Relaxed structures: Pbam Y4C5(010) on P63/mmc BN(0001)

2 cells of Y4C5(010) on 9 of BN(0001), with [001] along [11-20]; the film is strained by +2.5% and −1.0% in the plane and −0.1% along its normal. The learned potential PET-MAD placed the film on the substrate, for up to three pairs of terminations. DFT then relaxed up to 6 Å on each side of the interface, with the rest of the substrate held and the rest of the film rigid, and the same atoms of each slab alone.

The strained slab of Pbam Y4C5(010) alone (20 C and 16 Y atoms), relaxed in r2SCAN+rVV10:
36
Lattice="7.5069 0 0 -3.7534 6.5011 0 0 0 24" pbc="T T F"
C -2.49 5.179 6.763
C 1.242 5.179 6.763
Y 3.127 0.167 7.128
Y 6.88 0.157 7.163
C 1.255 1.685 7.767
C 4.998 1.686 7.766
C -2.515 4.959 8.038
C 1.253 4.959 8.038
Y -0.63 3.408 8.537
Y 3.124 3.396 8.553
C 1.245 1.393 9.041
C 5.002 1.394 9.04
Y -2.508 5.656 10.401
Y 1.245 5.656 10.401
C -0.631 4.03 10.833
C 3.122 4.03 10.84
Y 1.244 2.462 11.405
Y 5 2.462 11.405
C 1.242 0.138 12.752
C 4.996 0.138 12.752
Y -0.631 4.737 13.214
Y 3.123 4.737 13.214
C 1.245 3.139 13.683
C 4.998 3.139 13.683
C -2.505 6.336 14.049
C 1.249 6.336 14.049
Y -0.629 1.487 14.404
Y 3.125 1.487 14.404
C 1.25 3.3 15.012
C 5.003 3.3 15.012
Y -2.51 5.699 16.318
Y 1.243 5.699 16.318
C 3.124 0.847 16.712
C 6.878 0.847 16.712
Y 1.25 2.311 17.207
Y 5.003 2.311 17.207

The interface (54 B, 20 C, 54 N and 16 Y atoms), relaxed in r2SCAN+rVV10:
144
Lattice="7.5069 0 0 -3.7534 6.5011 0 0 0 43.2" pbc="T T F"
N 1.268 0.723 6.648
N 3.77 0.723 6.648
N 6.272 0.723 6.648
B 0.017 1.445 6.649
B 2.519 1.445 6.649
B 5.021 1.445 6.649
N 0.016 2.89 6.648
N 2.519 2.89 6.648
N 5.021 2.89 6.648
B -1.234 3.612 6.649
B 1.268 3.612 6.649
B 3.77 3.612 6.649
N -1.235 5.057 6.648
N 1.268 5.057 6.648
N 3.77 5.057 6.648
B -2.486 5.779 6.649
B 0.017 5.779 6.649
B 2.519 5.779 6.649
B 1.242 0.713 9.972
B 3.744 0.713 9.972
B 6.246 0.713 9.972
N -0.01 1.436 9.971
N 2.493 1.436 9.971
N 4.995 1.436 9.971
B -0.01 2.88 9.972
B 2.493 2.88 9.972
B 4.995 2.88 9.972
N -1.261 3.603 9.971
N 1.241 3.603 9.971
N 3.744 3.603 9.971
B -1.261 5.047 9.972
B 1.242 5.047 9.972
B 3.744 5.047 9.972
N -2.512 5.77 9.971
N -0.01 5.77 9.971
N 2.492 5.77 9.971
N 1.251 0.722 13.34
N 3.753 0.722 13.34
N 6.256 0.722 13.34
B 0 1.445 13.34
B 2.502 1.445 13.34
B 5.005 1.445 13.34
N 0 2.889 13.34
N 2.502 2.889 13.34
N 5.005 2.889 13.34
B -1.251 3.612 13.34
B 1.251 3.612 13.34
B 3.753 3.612 13.34
N -1.251 5.056 13.34
N 1.251 5.056 13.34
N 3.753 5.056 13.34
B -2.502 5.779 13.34
B 0 5.779 13.34
B 2.502 5.779 13.34
B 1.251 0.722 16.576
B 3.753 0.722 16.576
B 6.256 0.722 16.576
N 0 1.445 16.576
N 2.502 1.445 16.576
N 5.005 1.445 16.576
B 0 2.889 16.576
B 2.502 2.889 16.576
B 5.005 2.889 16.576
N -1.251 3.612 16.576
N 1.251 3.612 16.576
N 3.753 3.612 16.576
B -1.251 5.056 16.576
B 1.251 5.056 16.576
B 3.753 5.056 16.576
N -2.502 5.779 16.576
N 0 5.779 16.576
N 2.502 5.779 16.576
N 1.255 0.71 19.845
N 3.757 0.71 19.845
N 6.26 0.71 19.843
B 0.004 1.433 19.84
B 2.506 1.433 19.839
B 5.008 1.433 19.84
N 0.004 2.877 19.836
N 2.506 2.877 19.836
N 5.008 2.877 19.836
B -1.247 3.599 19.835
B 1.255 3.599 19.836
B 3.757 3.599 19.836
N -1.247 5.044 19.834
N 1.255 5.044 19.831
N 3.757 5.044 19.831
B -2.498 5.766 19.838
B 0.004 5.766 19.838
B 2.506 5.766 19.835
N 2.505 5.685 23.046
B 6.259 0.621 23.119
B 2.505 2.812 23.132
N -1.248 3.522 23.137
N 1.255 3.521 23.055
N 3.755 3.521 23.056
B -1.248 4.966 23.095
B 1.253 4.962 23.053
B 3.758 4.962 23.054
N -2.499 5.688 23.068
N 0.002 5.688 23.068
B 1.249 0.622 23.178
B 3.761 0.622 23.176
N -0.001 1.352 23.196
N 5.011 1.352 23.194
B 0.007 2.808 23.162
B 5.004 2.808 23.163
N 2.505 1.355 23.271
Y 2.516 1.416 26.176
Y 6.27 1.434 26.152
C 0.641 2.869 26.654
C 4.391 2.869 26.655
Y -1.237 4.438 27.18
Y 2.517 4.437 27.175
C 2.516 0.396 28.37
C 6.27 0.401 28.352
Y 0.64 2.086 28.98
Y 4.393 2.086 28.98
C -1.237 3.759 29.457
C 2.517 3.758 29.451
C 2.517 0.388 29.708
C 6.27 0.388 29.69
Y 0.641 5.351 30.208
Y 4.392 5.351 30.208
C -1.237 3.2 30.658
C 2.517 3.205 30.656
Y 2.515 1.038 32.027
Y 6.269 1.038 32.027
C -3.111 5.966 32.563
C 0.643 5.966 32.563
Y -1.237 4.35 33
Y 2.517 4.35 33
C 2.531 2.107 34.425
C 6.285 2.107 34.425
Y 0.645 0.075 34.948
Y 4.399 0.075 34.948
C -1.237 4.919 35.32
C 2.517 4.919 35.32
C 2.521 1.72 35.688
C 6.275 1.72 35.688
Y 0.645 3.316 36.142
Y 4.399 3.316 36.142
C -1.217 4.874 36.612
C 2.536 4.874 36.612

The strained slab of Pbam Y4C5(010) alone (20 C and 16 Y atoms), relaxed in r2SCAN+rVV10:
36
Lattice="7.5069 0 0 -3.7534 6.5011 0 0 0 24" pbc="T T F"
Y 2.52 1.295 6.769
Y 6.273 1.295 6.769
C 0.642 2.728 7.26
C 4.395 2.728 7.26
Y -1.235 4.31 7.736
Y 2.518 4.31 7.736
C 2.519 0.269 8.959
C 6.272 0.269 8.959
Y 0.642 1.981 9.578
Y 4.396 1.981 9.578
C -1.234 3.656 10.024
C 2.52 3.657 10.024
C 2.519 0.294 10.299
C 6.273 0.294 10.299
Y 0.643 5.252 10.783
Y 4.396 5.252 10.783
C -1.235 3.124 11.237
C 2.519 3.124 11.237
Y 2.518 0.946 12.61
Y 6.271 0.946 12.61
C -3.108 5.874 13.146
C 0.645 5.874 13.146
Y -1.234 4.257 13.583
Y 2.519 4.257 13.583
C 2.534 2.015 15.007
C 6.287 2.015 15.007
Y -3.106 6.484 15.531
Y 0.648 6.484 15.531
C -1.234 4.827 15.903
C 2.519 4.827 15.903
C 2.524 1.628 16.27
C 6.277 1.628 16.27
Y 0.648 3.224 16.725
Y 4.401 3.224 16.725
C -1.215 4.782 17.195
C 2.539 4.782 17.195
